Relaxed crystal structures

Sc3CoAs2 (Pnma), relaxed in r2SCAN:
{"group": "Pnma", "cell": {"a": 10.441, "b": 3.898, "c": 10.647}, "sites": [["Sc", "4c", 0.0576, 0.25, 0.126], ["Sc", "4c", 0.2213, 0.25, 0.8014], ["Sc", "4c", 0.3829, 0.25, 0.0547], ["Co", "4c", 0.1328, 0.25, 0.3576], ["As", "4c", 0.3106, 0.25, 0.4966], ["As", "4c", 0.4862, 0.25, 0.8099]]}

Sc2Mn3Co (Cmcm), relaxed in r2SCAN:
{"group": "Cmcm", "cell": {"a": 5.262, "b": 8.579, "c": 8.326}, "sites": [["Sc", "8f", 0, 0.3337, 0.0614], ["Mn", "4c", 0, 0.8277, 0.25], ["Mn", "8g", 0.2458, 0.079, 0.25], ["Co", "4a", 0, 0, 0]]}

Sc2Mn3Co (P63/mmc), no spin, relaxed in r2SCAN:
{"group": "P6_3/mmc", "cell": {"a": 4.71, "c": 8.388}, "sites": [["Sc", "4f", "1/3", "2/3", 0.0641], ["Mn", "6h", 0.8303, 0.6606, 0.25], ["Co", "2a", 0, 0, 0]]}

Sc2Mn3Co (P63/mmc), relaxed in PBEsol:
{"group": "P6_3/mmc", "cell": {"a": 4.692, "c": 8.287}, "sites": [["Sc", "4f", "1/3", "2/3", 0.0642], ["Co", "2a", 0, 0, 0], ["Mn", "6h", 0.8302, 0.6604, 0.25]]}

Sc5Co8Sn3 (Pm-3m), relaxed in r2SCAN:
{"group": "Pm-3m", "cell": {"a": 6.238}, "sites": [["Sc", "1a", 0, 0, 0], ["Sc", "3c", 0, 0.5, 0.5], ["Sc", "1b", 0.5, 0.5, 0.5], ["Sn", "3d", 0.5, 0, 0], ["Co", "8g", 0.2516, 0.2516, 0.2516]]}

ScCo2Sn (I4/mmm), relaxed in r2SCAN:
{"group": "I4/mmm", "cell": {"a": 4.342, "c": 12.6}, "sites": [["Sc", "4e", 0, 0, 0.1265], ["Sn", "4e", 0, 0, 0.3731], ["Co", "4c", 0, 0.5, 0], ["Co", "4d", 0, 0.5, 0.25]]}

ScCo2Sn (I4/mmm), relaxed in r2SCAN:
{"group": "I4/mmm", "cell": {"a": 4.399, "c": 24.735}, "sites": [["Sc", "4e", 0, 0, 0.0638], ["Sn", "4e", 0, 0, 0.1877], ["Sc", "4e", 0, 0, 0.3122], ["Sn", "4e", 0, 0, 0.4363], ["Co", "4c", 0, 0.5, 0], ["Co", "8g", 0, 0.5, 0.1265], ["Co", "4d", 0, 0.5, 0.25]]}

ScCo2Sn (I4/mmm), relaxed in r2SCAN:
{"group": "I4/mmm", "cell": {"a": 4.361, "c": 50.614}, "sites": [["Sc", "4e", 0, 0, 0.0322], ["Sn", "4e", 0, 0, 0.0943], ["Sc", "4e", 0, 0, 0.1566], ["Sn", "4e", 0, 0, 0.2189], ["Sc", "4e", 0, 0, 0.2811], ["Sn", "4e", 0, 0, 0.3433], ["Sc", "4e", 0, 0, 0.4056], ["Sn", "4e", 0, 0, 0.4679], ["Co", "4c", 0, 0.5, 0], ["Co", "8g", 0, 0.5, 0.0632], ["Co", "8g", 0, 0.5, 0.1256], ["Co", "8g", 0, 0.5, 0.1878], ["Co", "4d", 0, 0.5, 0.25]]}

ScCo2Sn (P4/mmm), relaxed in r2SCAN:
{"group": "P4/mmm", "cell": {"a": 4.409, "c": 15.406}, "sites": [["Sc", "2g", 0, 0, 0.1023], ["Sn", "2g", 0, 0, 0.3009], ["Sc", "1b", 0, 0, 0.5], ["Sn", "2h", 0.5, 0.5, 0.1021], ["Sc", "2h", 0.5, 0.5, 0.3008], ["Sn", "1d", 0.5, 0.5, 0.5], ["Co", "2f", 0, 0.5, 0], ["Co", "4i", 0, 0.5, 0.2028], ["Co", "4i", 0, 0.5, 0.4009]]}
